Relaxed structures: TiPtNi2

In TiPtNi2, every Ni atom was replaced by Cu, Pd or Au. Each began in the structure of TiPtNi2, and the atoms and the lattice relaxed within its symmetry.

TiPtNi2 (Cmcm), relaxed in PBEsol (our DFT code):
{"group": "Cmcm", "cell": {"a": 5.254, "b": 8.995, "c": 4.229}, "sites": [["Ni", "8g", 0.2491, 0.0793, 0.25], ["Pt", "4c", 0, 0.3364, 0.25], ["Ti", "4c", 0, 0.1613, 0.75]]}

TiPtNi2 (Cmcm), relaxed in SOGGA11 (VASP):
{"group": "Cmcm", "cell": {"a": 5.37, "b": 9.249, "c": 4.348}, "sites": [["Ni", "8g", 0.2484, 0.4208, 0.75], ["Pt", "4c", 0, 0.3356, 0.25], ["Ti", "4c", 0, 0.166, 0.75]]}

TiPtCu2 (Cmcm), relaxed in PBEsol (our DFT code) (doubtful: two programs disagree under PBEsol):
{"group": "Cmcm", "cell": {"a": 5.374, "b": 9.096, "c": 4.358}, "sites": [["Cu", "8g", 0.2387, 0.0751, 0.25], ["Pt", "4c", 0, 0.334, 0.25], ["Ti", "4c", 0, 0.1794, 0.75]]}

TiPtCu2 (Cmcm), relaxed in SOGGA11 (VASP):
{"group": "Cmcm", "cell": {"a": 5.415, "b": 9.474, "c": 4.468}, "sites": [["Cu", "8g", 0.2449, 0.0717, 0.75], ["Pt", "4c", 0, 0.3294, 0.75], ["Ti", "4c", 0, 0.1828, 0.25]]}

TiPtPd2 (Cmcm), relaxed in PBEsol (our DFT code):
{"group": "Cmcm", "cell": {"a": 5.478, "b": 9.566, "c": 4.451}, "sites": [["Pd", "8g", 0.2489, 0.0817, 0.75], ["Pt", "4c", 0, 0.3314, 0.75], ["Ti", "4c", 0, 0.1703, 0.25]]}

TiPtPd2 (Cmcm), relaxed in SOGGA11 (VASP):
{"group": "Cmcm", "cell": {"a": 5.55, "b": 9.693, "c": 4.505}, "sites": [["Pd", "8g", 0.2493, 0.0818, 0.75], ["Pt", "4c", 0, 0.3316, 0.75], ["Ti", "4c", 0, 0.1715, 0.25]]}

TiPtAu2 (Cmcm), relaxed in PBEsol (our DFT code):
{"group": "Cmcm", "cell": {"a": 5.653, "b": 9.587, "c": 4.701}, "sites": [["Au", "8g", 0.2472, 0.0806, 0.25], ["Pt", "4c", 0, 0.3251, 0.25], ["Ti", "4c", 0, 0.1754, 0.75]]}

TiPtAu2 (Cmcm), relaxed in SOGGA11 (VASP):
{"group": "Cmcm", "cell": {"a": 5.685, "b": 9.658, "c": 4.753}, "sites": [["Au", "8g", 0.248, 0.0793, 0.25], ["Pt", "4c", 0, 0.3243, 0.25], ["Ti", "4c", 0, 0.1762, 0.75]]}

TiPtPd2 (Cmcm), held on the lattice of TiPtNi2, relaxed in r2SCAN (our DFT code):
{"group": "Cmcm", "cell": {"a": 5.278, "b": 9.038, "c": 4.248}, "sites": [["Pd", "8g", 0.2476, 0.0821, 0.25], ["Pt", "4c", 0, 0.3321, 0.25], ["Ti", "4c", 0, 0.168, 0.75]]}

TiPtPd2 (Cmcm), held on the lattice of TiPtNi2, relaxed in PBEsol (our DFT code):
{"group": "Cmcm", "cell": {"a": 5.254, "b": 8.995, "c": 4.229}, "sites": [["Pd", "8g", 0.2477, 0.0825, 0.25], ["Pt", "4c", 0, 0.3326, 0.25], ["Ti", "4c", 0, 0.1677, 0.75]]}

TiPtPd2 (Cmcm), held on the lattice of TiPtNi2, relaxed in SOGGA11 (VASP):
{"group": "Cmcm", "cell": {"a": 5.369, "b": 9.251, "c": 4.348}, "sites": [["Pd", "8g", 0.2487, 0.082, 0.25], ["Pt", "4c", 0, 0.3324, 0.25], ["Ti", "4c", 0, 0.1685, 0.75]]}
